Relaxed structures: CdAl4As4Se

In CdAl4As4Se, every Cd atom was replaced by Mg or Ca. Each began in the structure of CdAl4As4Se, and the atoms and the lattice relaxed within its symmetry.

CdAl4As4Se (R3m), relaxed in LDA (VASP):
{"group": "R3m", "cell": {"a": 4.024, "c": 49.843}, "sites": [["Al", "3a", 0, 0, 0.2018], ["Al", "3a", 0, 0, 0.4051], ["Al", "3a", 0, 0, 0.6003], ["Al", "3a", 0, 0, 0.8034], ["As", "3a", 0, 0, 0.1525], ["As", "3a", 0, 0, 0.551], ["As", "3a", 0, 0, 0.7541], ["As", "3a", 0, 0, 0.9491], ["Cd", "3a", 0, 0, 0.0001], ["Se", "3a", 0, 0, 0.3572]]}

MgAl4As4Se (R3m), relaxed in r2SCAN (our DFT code):
{"group": "R3m", "cell": {"a": 4.035, "c": 49.985}, "sites": [["Al", "3a", 0, 0, 0.2019], ["Al", "3a", 0, 0, 0.4045], ["Al", "3a", 0, 0, 0.6007], ["Al", "3a", 0, 0, 0.8031], ["As", "3a", 0, 0, 0.1523], ["As", "3a", 0, 0, 0.5511], ["As", "3a", 0, 0, 0.7535], ["As", "3a", 0, 0, 0.95], ["Mg", "3a", 0, 0, 0.0013], ["Se", "3a", 0, 0, 0.3561]]}

MgAl4As4Se (R3m), relaxed in PBEsol (our DFT code):
{"group": "R3m", "cell": {"a": 4.032, "c": 49.959}, "sites": [["Al", "3a", 0, 0, 0.1969], ["Al", "3a", 0, 0, 0.3994], ["Al", "3a", 0, 0, 0.5955], ["Al", "3a", 0, 0, 0.7981], ["As", "3a", 0, 0, 0.05], ["As", "3a", 0, 0, 0.2464], ["As", "3a", 0, 0, 0.4489], ["As", "3a", 0, 0, 0.8477], ["Mg", "3a", 0, 0, 0.9987], ["Se", "3a", 0, 0, 0.6439]]}

MgAl4As4Se (R3m), relaxed in LDA (VASP):
{"group": "R3m", "cell": {"a": 4.009, "c": 49.645}, "sites": [["Al", "3a", 0, 0, 0.2019], ["Al", "3a", 0, 0, 0.4044], ["Al", "3a", 0, 0, 0.6007], ["Al", "3a", 0, 0, 0.8031], ["As", "3a", 0, 0, 0.1523], ["As", "3a", 0, 0, 0.5511], ["As", "3a", 0, 0, 0.7535], ["As", "3a", 0, 0, 0.9501], ["Mg", "3a", 0, 0, 0.0013], ["Se", "3a", 0, 0, 0.3559]]}

CaAl4As4Se (R3m), unstable to distortion according to a learned potential, relaxed in r2SCAN (our DFT code):
{"group": "R3m", "cell": {"a": 4.067, "c": 51.892}, "sites": [["Al", "3a", 0, 0, 0.1958], ["Al", "3a", 0, 0, 0.4035], ["Al", "3a", 0, 0, 0.5917], ["Al", "3a", 0, 0, 0.7996], ["As", "3a", 0, 0, 0.0546], ["As", "3a", 0, 0, 0.2437], ["As", "3a", 0, 0, 0.4514], ["As", "3a", 0, 0, 0.8475], ["Ca", "3a", 0, 0, 0.9995], ["Se", "3a", 0, 0, 0.6383]]}

CaAl4As4Se (R3m), unstable to distortion according to a learned potential, relaxed in PBEsol (our DFT code):
{"group": "R3m", "cell": {"a": 4.058, "c": 51.79}, "sites": [["Al", "3a", 0, 0, 0.2004], ["Al", "3a", 0, 0, 0.4081], ["Al", "3a", 0, 0, 0.5966], ["Al", "3a", 0, 0, 0.8042], ["As", "3a", 0, 0, 0.1525], ["As", "3a", 0, 0, 0.5487], ["As", "3a", 0, 0, 0.7563], ["As", "3a", 0, 0, 0.9456], ["Ca", "3a", 0, 0, 0.0005], ["Se", "3a", 0, 0, 0.3615]]}

CaAl4As4Se (R3m), unstable to distortion according to a learned potential, relaxed in LDA (VASP):
{"group": "R3m", "cell": {"a": 4.033, "c": 51.473}, "sites": [["Al", "3a", 0, 0, 0.1958], ["Al", "3a", 0, 0, 0.4033], ["Al", "3a", 0, 0, 0.592], ["Al", "3a", 0, 0, 0.7995], ["As", "3a", 0, 0, 0.0542], ["As", "3a", 0, 0, 0.2438], ["As", "3a", 0, 0, 0.4512], ["As", "3a", 0, 0, 0.8475], ["Ca", "3a", 0, 0, 0.9995], ["Se", "3a", 0, 0, 0.6386]]}

MgAl4As4Se (R3m), held on the lattice of CdAl4As4Se, relaxed in r2SCAN (our DFT code):
{"group": "R3m", "cell": {"a": 4.05, "c": 50.357}, "sites": [["Al", "3a", 0, 0, 0.1969], ["Al", "3a", 0, 0, 0.3994], ["Al", "3a", 0, 0, 0.5955], ["Al", "3a", 0, 0, 0.7981], ["As", "3a", 0, 0, 0.05], ["As", "3a", 0, 0, 0.2464], ["As", "3a", 0, 0, 0.4489], ["As", "3a", 0, 0, 0.8477], ["Mg", "3a", 0, 0, 0.9987], ["Se", "3a", 0, 0, 0.6438]]}

MgAl4As4Se (R3m), held on the lattice of CdAl4As4Se, relaxed in PBEsol (our DFT code):
{"group": "R3m", "cell": {"a": 4.046, "c": 50.163}, "sites": [["Al", "3a", 0, 0, 0.1969], ["Al", "3a", 0, 0, 0.3994], ["Al", "3a", 0, 0, 0.5955], ["Al", "3a", 0, 0, 0.7981], ["As", "3a", 0, 0, 0.05], ["As", "3a", 0, 0, 0.2464], ["As", "3a", 0, 0, 0.4489], ["As", "3a", 0, 0, 0.8477], ["Mg", "3a", 0, 0, 0.9987], ["Se", "3a", 0, 0, 0.6438]]}

MgAl4As4Se (R3m), held on the lattice of CdAl4As4Se, relaxed in LDA (VASP):
{"group": "R3m", "cell": {"a": 4.024, "c": 49.844}, "sites": [["Al", "3a", 0, 0, 0.1969], ["Al", "3a", 0, 0, 0.3993], ["Al", "3a", 0, 0, 0.5956], ["Al", "3a", 0, 0, 0.7981], ["As", "3a", 0, 0, 0.0499], ["As", "3a", 0, 0, 0.2465], ["As", "3a", 0, 0, 0.4489], ["As", "3a", 0, 0, 0.8477], ["Mg", "3a", 0, 0, 0.9987], ["Se", "3a", 0, 0, 0.644]]}
